Relaxed structures from a DFT study of a vacancy of C in SiC (P63mc); 4H polytype, on the C site with 4 Si at 1.89 Å

They can include metastable forms, forms that only their symmetry keeps from distorting, and reference structures, such as a clean host or a free molecule. Many lattices were held, and may come from another functional. Learned potentials proposed many of the starting structures, and made any amorphous part.

A supercell with the defect (79 C and 80 Si atoms, charge +2), relaxed in r2SCAN:
159
Lattice="-6.1558 10.6622 0 7.6948 -2.6655 -10.0772 -12.3116 -5.3311 0" pbc="T T T"
Si -0.011 -5.342 -10.07
Si 1.544 -2.65 -10.069
Si 4.615 -2.65 -10.069
Si 0.005 0.002 -10.074
Si 3.08 0.007 -10.074
Si -10.772 2.664 -10.074
Si -7.7 2.661 -10.074
Si -4.631 2.66 -10.07
Si -1.523 2.66 -10.07
Si 1.546 2.663 -10.073
Si -3.077 5.33 -10.066
Si 0.013 5.32 -10.069
Si 3.08 5.328 -10.076
C -6.156 -5.332 -8.188
C -3.077 -5.332 -8.187
C -7.695 -2.664 -8.187
C -4.617 -2.665 -8.188
C -1.537 -2.665 -8.187
C 1.54 -2.667 -8.189
C 4.617 -2.667 -8.188
C -9.235 0.001 -8.189
C -6.157 0.002 -8.187
C -3.077 0.001 -8.186
C 0 0 -8.189
C 3.078 0 -8.188
C -10.773 2.665 -8.189
C -7.695 2.666 -8.187
C -4.615 2.668 -8.189
C -1.54 2.667 -8.189
C 1.539 2.666 -8.188
C -6.154 5.332 -8.188
C -3.078 5.332 -8.191
C -0.002 5.332 -8.189
Si -4.618 -6.224 -7.562
Si -6.163 -3.557 -7.584
Si -3.073 -3.558 -7.583
Si 0.002 -3.554 -7.558
Si -7.699 -0.886 -7.562
Si -4.618 -0.882 -7.584
Si -1.536 -0.886 -7.561
Si 1.539 -0.886 -7.557
Si 4.614 -0.888 -7.558
Si -9.235 1.777 -7.558
Si -6.157 1.78 -7.559
Si -3.078 1.779 -7.558
Si 0.002 1.777 -7.558
Si 3.075 1.776 -7.558
Si -7.694 4.44 -7.558
Si -4.617 4.443 -7.555
Si -1.538 4.443 -7.555
Si 1.539 4.442 -7.557
Si -3.078 7.109 -7.555
Si 0 7.108 -7.557
C -7.695 -6.218 -5.662
C -9.233 -3.554 -5.662
C -6.163 -3.557 -5.653
C -3.072 -3.557 -5.654
C -10.775 -0.888 -5.663
C -7.697 -0.887 -5.664
C -4.618 -0.882 -5.654
C -1.538 -0.887 -5.664
C 1.539 -0.888 -5.663
C -12.314 1.776 -5.663
C -9.234 1.778 -5.663
C -6.155 1.778 -5.662
C -3.08 1.776 -5.663
C -0.001 1.778 -5.664
C -10.773 4.441 -5.664
C -7.695 4.445 -5.663
C -4.618 4.443 -5.663
C -1.542 4.442 -5.663
C -6.158 7.109 -5.662
C -3.08 7.109 -5.663
Si -4.618 -2.666 -5.225
Si -6.155 -5.346 -5.049
Si -7.708 -2.657 -5.049
Si -1.527 -2.657 -5.049
Si -9.24 0.003 -5.043
Si -6.169 0.007 -5.05
Si -3.065 0.006 -5.049
Si 0.005 0.004 -5.042
Si 3.077 0 -5.039
Si -10.774 2.659 -5.043
Si -7.697 2.666 -5.044
Si -4.616 2.668 -5.039
Si -1.538 2.667 -5.041
Si 1.538 2.667 -5.042
Si -9.235 5.317 -5.05
Si -6.154 5.331 -5.039
Si -3.078 5.332 -5.038
Si -0.002 5.33 -5.04
Si -4.615 7.998 -5.04
Si -1.539 7.995 -5.041
C -9.233 -5.331 -3.15
C -10.769 -2.668 -3.152
C -7.681 -2.675 -3.158
C -12.313 -0.002 -3.15
C -9.232 -0.002 -3.151
C -6.14 -0.005 -3.157
C -3.092 -0.007 -3.159
C -0.001 -0.002 -3.151
C -13.851 2.671 -3.151
C -10.774 2.665 -3.151
C -7.691 2.668 -3.153
C -4.615 2.666 -3.15
C -1.542 2.661 -3.152
C -12.312 5.346 -3.157
C -9.231 5.345 -3.16
C -6.156 5.331 -3.15
C -3.077 5.333 -3.15
C -7.708 7.987 -3.158
C -4.621 7.995 -3.151
Si -10.771 -4.443 -2.517
Si -7.704 -4.45 -2.51
Si -12.311 -1.779 -2.519
Si -9.245 -1.771 -2.513
Si -6.244 -1.725 -2.477
Si -2.985 -1.725 -2.477
Si -13.85 0.887 -2.518
Si -10.776 0.884 -2.518
Si -7.709 0.893 -2.51
Si -4.614 0.902 -2.509
Si -1.525 0.893 -2.513
Si -12.311 3.539 -2.513
Si -9.237 3.537 -2.511
Si -15.391 3.554 -2.516
Si -6.151 3.556 -2.515
Si -3.076 3.557 -2.517
Si -10.772 6.116 -2.478
Si -7.682 6.212 -2.51
Si -4.613 6.218 -2.516
Si -6.143 8.893 -2.512
C -10.773 -4.445 -0.623
C -12.31 -1.779 -0.624
C -9.231 -1.779 -0.624
C -6.15 -1.78 -0.626
C -13.848 0.889 -0.623
C -10.77 0.888 -0.623
C -7.692 0.887 -0.623
C -4.615 0.891 -0.623
C -1.539 0.886 -0.624
C -15.39 3.553 -0.623
C -12.31 3.555 -0.623
C -9.233 3.555 -0.623
C -6.154 3.554 -0.623
C -3.076 3.555 -0.624
C -13.852 6.218 -0.623
C -10.771 6.225 -0.626
C -7.691 6.217 -0.623
C -4.615 6.219 -0.623
C -9.238 8.882 -0.625
C -6.157 8.883 -0.624
Si -10.775 -2.669 -0.002
Si -12.311 -0.001 -0.009
Si -9.233 0 0.001
Si -13.853 2.664 -0.002
Si -10.772 2.664 0.001
Si -1.539 2.667 -0.003
Si -3.077 5.332 -0.003
